Relaxed structures: P42/nmc ZrO2(100) on R-3m RbLuO2(10-14)

4 cells of ZrO2(100) on 3 of RbLuO2(10-14), with [010] along [20-2-1]; the film is strained by +4.7% and −2.9% in the plane and −1.7% along its normal. The learned potential PET-MAD placed the film on the substrate, for up to three pairs of terminations. DFT then relaxed up to 6 Å on each side of the interface, with the rest of the substrate held and the rest of the film rigid, and the same atoms of each slab alone.

The interface (24 Lu, 136 O, 24 Rb and 44 Zr atoms), relaxed in r2SCAN+rVV10:
228
Lattice="0 7.5262 0 -10.0993 0 0 0 0 51.2" pbc="T T F"
Rb -8.411 4.44 6.56
Rb -5.045 4.44 6.56
Rb -1.678 4.44 6.56
O -6.734 6.816 6.893
O -3.368 6.816 6.893
O -0.002 6.816 6.893
Lu -8.418 0.636 7.184
Lu -5.051 0.636 7.184
Lu -1.685 0.636 7.184
O -6.732 2.181 7.282
O -3.366 2.181 7.282
O 0.001 2.181 7.282
O -8.416 0.789 9.31
O -5.05 0.789 9.31
O -1.683 0.789 9.31
Lu -6.734 2.297 9.504
Lu -3.367 2.297 9.504
Lu -0.001 2.297 9.504
Rb -10.097 5.937 9.495
Rb -6.731 5.937 9.495
Rb -3.365 5.937 9.495
O -8.416 3.724 9.785
O -5.049 3.724 9.785
O -1.683 3.724 9.785
O -6.733 2.307 11.782
O -3.366 2.307 11.782
O 0 2.307 11.782
Lu -8.416 3.76 12.041
Lu -5.05 3.76 12.041
Lu -1.683 3.76 12.041
Rb -8.416 7.523 12.041
Rb -5.05 7.523 12.041
Rb -1.683 7.523 12.041
O -6.733 5.214 12.299
O -3.366 5.214 12.299
O 0 5.214 12.299
O -8.416 3.813 14.279
O -5.05 3.813 14.279
O -1.683 3.813 14.279
Rb -6.733 1.503 14.537
Rb -3.366 1.503 14.537
Rb 0 1.503 14.537
Lu -6.733 5.266 14.537
Lu -3.366 5.266 14.537
Lu 0 5.266 14.537
O -8.416 6.719 14.795
O -5.05 6.719 14.795
O -1.683 6.719 14.795
O -6.733 5.318 16.775
O -3.366 5.318 16.775
O 0 5.318 16.775
Rb -8.416 3.009 17.034
Rb -5.05 3.009 17.034
Rb -1.683 3.009 17.034
Lu -8.416 6.772 17.034
Lu -5.05 6.772 17.034
Lu -1.683 6.772 17.034
O -6.733 0.699 17.292
O -3.366 0.699 17.292
O 0 0.699 17.292
O -8.416 6.824 19.272
O -5.05 6.824 19.272
O -1.683 6.824 19.272
Lu -6.733 0.751 19.53
Lu -3.366 0.751 19.53
Lu 0 0.751 19.53
Rb -6.733 4.515 19.53
Rb -3.366 4.515 19.53
Rb 0 4.515 19.53
O -8.416 2.205 19.788
O -5.05 2.205 19.788
O -1.683 2.205 19.788
O -3.387 0.817 21.741
O 0.001 0.817 21.72
O -6.724 0.799 21.764
Rb -1.717 5.984 21.948
Lu -5.066 2.233 21.999
Lu -1.691 2.264 21.983
Lu -8.395 2.259 22.072
Rb -8.369 5.984 22.081
O -10.064 3.715 22.235
Rb -5.07 5.987 22.225
O -3.445 3.657 22.324
O -6.687 3.628 22.549
O -1.663 2.293 24.132
Rb -0.049 0.02 24.264
O -8.517 2.262 24.276
Rb -3.163 0.022 24.461
Lu -0.089 3.716 24.457
O -1.64 5.165 24.523
Lu -3.237 3.76 24.572
Rb -6.893 7.501 24.681
O -4.999 2.21 24.864
Lu -6.821 3.582 24.992
O -4.92 5.249 25
O -8.6 5.159 25.136
O -3.022 3.325 26.695
O -7.78 2.875 26.793
O -0.279 3.601 26.775
O -0.597 7.496 26.82
Zr -9.598 5.689 26.939
O -5.677 7.521 26.91
Zr -4.6 1.866 27.024
Zr -4.685 5.719 27.021
O -8.277 7.401 27.043
O -3.268 7.367 26.998
O -5.544 3.758 27.082
Zr -9.456 1.721 27.174
Zr -2.005 3.643 28.476
O -8.519 5.162 28.514
Zr -1.974 7.446 28.514
Zr -7.01 3.63 28.635
O -3.45 5.285 28.598
O -0.953 5.552 28.554
Zr -6.972 7.506 28.64
O -5.901 1.768 28.707
O -3.355 1.792 28.683
O -0.862 1.778 28.652
O -6.019 5.624 28.699
O -8.39 1.721 28.883
Zr -4.467 1.815 30.44
O -5.505 3.649 30.39
O -2.971 3.587 30.412
O -0.47 3.654 30.414
Zr -9.523 5.517 30.43
Zr -4.476 5.546 30.424
O -7.989 7.125 30.378
O -2.955 7.284 30.363
O -0.394 7.408 30.449
Zr -9.63 1.831 30.511
O -8.063 3.65 30.476
O -5.446 7.437 30.466
O -8.475 1.729 32.18
O -5.978 1.732 32.182
O -3.425 1.729 32.18
O -0.928 1.732 32.182
Zr -6.967 3.614 32.181
Zr -1.917 3.614 32.181
O -8.475 5.492 32.18
O -5.978 5.495 32.182
O -3.425 5.492 32.18
O -0.928 5.495 32.182
Zr -6.967 7.377 32.181
Zr -1.917 7.377 32.181
Zr -9.532 1.729 33.949
Zr -4.482 1.729 33.949
O -8.027 3.601 33.948
O -5.474 3.608 33.948
O -2.978 3.601 33.948
O -0.425 3.608 33.948
Zr -9.532 5.492 33.949
Zr -4.482 5.492 33.949
O -8.027 7.364 33.948
O -5.474 7.372 33.948
O -2.978 7.364 33.948
O -0.425 7.372 33.948
O -8.475 1.729 35.715
O -5.978 1.732 35.717
O -3.425 1.729 35.715
O -0.928 1.732 35.717
Zr -6.967 3.614 35.715
Zr -1.917 3.614 35.715
O -8.475 5.492 35.715
O -5.978 5.495 35.717
O -3.425 5.492 35.715
O -0.928 5.495 35.717
Zr -6.967 7.377 35.715
Zr -1.917 7.377 35.715
Zr -9.532 1.729 37.483
Zr -4.482 1.729 37.483
O -8.027 3.601 37.483
O -5.474 3.608 37.483
O -2.978 3.601 37.483
O -0.425 3.608 37.483
Zr -9.532 5.492 37.483
Zr -4.482 5.492 37.483
O -8.027 7.364 37.483
O -5.474 7.372 37.483
O -2.978 7.364 37.483
O -0.425 7.372 37.483
O -8.475 1.729 39.25
O -3.425 1.729 39.25
O -8.475 5.492 39.25
O -3.425 5.492 39.25
O -5.978 1.732 39.251
O -0.928 1.732 39.251
Zr -6.967 3.614 39.25
Zr -1.917 3.614 39.25
O -5.978 5.495 39.251
O -0.928 5.495 39.251
Zr -6.967 7.377 39.25
Zr -1.917 7.377 39.25
Zr -9.566 1.894 40.951
Zr -4.516 1.894 40.951
O -7.947 3.419 41.05
O -2.898 3.419 41.05
O -5.444 3.716 40.981
O -0.394 3.716 40.981
Zr -9.566 5.657 40.951
Zr -4.516 5.657 40.951
O -7.947 7.182 41.05
O -2.898 7.182 41.05
O -5.444 7.479 40.981
O -0.394 7.479 40.981
O -8.58 1.485 42.74
O -3.53 1.485 42.74
O -8.58 5.248 42.74
O -3.53 5.248 42.74
O -6.028 1.889 42.793
O -0.978 1.889 42.793
O -6.028 5.652 42.793
O -0.978 5.652 42.793
Zr -7.031 3.749 42.934
Zr -1.982 3.749 42.934
Zr -7.031 7.513 42.934
Zr -1.982 7.513 42.934
Zr -9.647 1.971 44.335
Zr -4.598 1.971 44.335
Zr -9.647 5.735 44.335
Zr -4.598 5.735 44.335
O -5.499 0.058 44.546
O -0.449 0.058 44.546
O -5.499 3.821 44.546
O -0.449 3.821 44.546
O -8.067 3.219 44.59
O -3.017 3.219 44.59
O -8.067 6.982 44.59
O -3.017 6.982 44.59

The strained slab of P42/nmc ZrO2(100) alone (88 O and 44 Zr atoms), relaxed in r2SCAN+rVV10:
132
Lattice="0 7.5262 0 -10.0993 0 0 0 0 32" pbc="T T F"
O -8.163 3.16 7.105
O -3.113 3.16 7.105
O -5.84 7.383 7.121
O -0.79 7.383 7.122
O -8.465 7.451 7.25
O -5.58 3.765 7.265
O -0.53 3.765 7.265
O -3.415 7.451 7.251
Zr -9.594 1.754 7.439
Zr -4.544 1.755 7.439
Zr -9.841 5.672 7.423
Zr -4.791 5.672 7.423
Zr -7.122 3.597 8.775
Zr -2.073 3.598 8.775
Zr -7.156 7.44 8.808
Zr -2.107 7.441 8.809
O -5.983 1.747 8.937
O -0.934 1.748 8.938
O -8.515 5.388 8.865
O -3.465 5.388 8.865
O -6.036 5.604 9.023
O -0.986 5.604 9.023
O -8.471 1.704 9.102
O -3.421 1.704 9.102
O -8.05 3.64 10.722
O -3 3.64 10.723
O -7.992 7.206 10.7
O -2.942 7.207 10.7
Zr -9.623 1.829 10.826
Zr -4.573 1.829 10.826
O -5.515 3.647 10.757
O -0.465 3.647 10.757
Zr -9.552 5.546 10.78
Zr -4.502 5.547 10.78
O -5.439 7.438 10.827
O -0.389 7.438 10.826
O -8.497 1.74 12.501
O -6.001 1.743 12.503
O -3.448 1.74 12.501
O -0.951 1.743 12.503
Zr -6.99 3.625 12.502
Zr -1.94 3.625 12.502
O -8.497 5.503 12.501
O -6.001 5.506 12.503
O -3.448 5.503 12.501
O -0.951 5.506 12.503
Zr -6.99 7.388 12.502
Zr -1.94 7.388 12.502
Zr -9.555 1.74 14.27
Zr -4.505 1.74 14.27
O -8.05 3.612 14.269
O -5.497 3.619 14.269
O -3 3.612 14.269
O -0.447 3.619 14.269
Zr -9.555 5.503 14.27
Zr -4.505 5.503 14.27
O -8.05 7.375 14.269
O -5.497 7.382 14.269
O -3 7.375 14.269
O -0.447 7.382 14.269
O -8.497 1.74 16.036
O -6.001 1.743 16.038
O -3.448 1.74 16.036
O -0.951 1.743 16.038
Zr -6.99 3.625 16.036
Zr -1.94 3.625 16.036
O -8.497 5.503 16.036
O -6.001 5.506 16.038
O -3.448 5.503 16.036
O -0.951 5.506 16.038
Zr -6.99 7.388 16.036
Zr -1.94 7.388 16.036
Zr -9.555 1.74 17.804
Zr -4.505 1.74 17.804
O -8.05 3.612 17.804
O -5.497 3.619 17.804
O -3 3.612 17.804
O -0.447 3.619 17.804
Zr -9.555 5.503 17.804
Zr -4.505 5.503 17.804
O -8.05 7.375 17.804
O -5.497 7.382 17.804
O -3 7.375 17.804
O -0.447 7.382 17.804
O -8.497 1.74 19.571
O -6.001 1.743 19.572
O -3.448 1.74 19.571
O -0.951 1.743 19.572
Zr -6.99 3.625 19.571
Zr -1.94 3.625 19.571
O -8.497 5.503 19.571
O -6.001 5.506 19.572
O -3.448 5.503 19.571
O -0.951 5.506 19.572
Zr -6.99 7.388 19.571
Zr -1.94 7.388 19.571
Zr -9.588 1.905 21.272
Zr -4.539 1.905 21.272
O -5.466 3.726 21.302
O -0.417 3.726 21.302
Zr -9.588 5.668 21.272
Zr -4.539 5.668 21.272
O -5.466 7.49 21.302
O -0.417 7.49 21.302
O -7.97 3.43 21.371
O -2.92 3.43 21.371
O -7.97 7.193 21.371
O -2.92 7.193 21.371
O -8.603 1.496 23.061
O -3.553 1.496 23.061
O -6.051 1.9 23.114
O -1.001 1.9 23.114
O -8.603 5.259 23.061
O -3.553 5.259 23.061
O -6.051 5.663 23.114
O -1.001 5.663 23.114
Zr -7.054 3.76 23.255
Zr -2.004 3.76 23.255
Zr -7.054 7.524 23.255
Zr -2.004 7.524 23.255
Zr -9.67 1.982 24.656
Zr -4.62 1.982 24.656
Zr -9.67 5.745 24.656
Zr -4.62 5.745 24.656
O -5.522 0.069 24.867
O -0.472 0.069 24.867
O -8.09 3.229 24.911
O -3.04 3.229 24.911
O -5.522 3.832 24.867
O -0.472 3.832 24.867
O -8.09 6.993 24.911
O -3.04 6.993 24.911
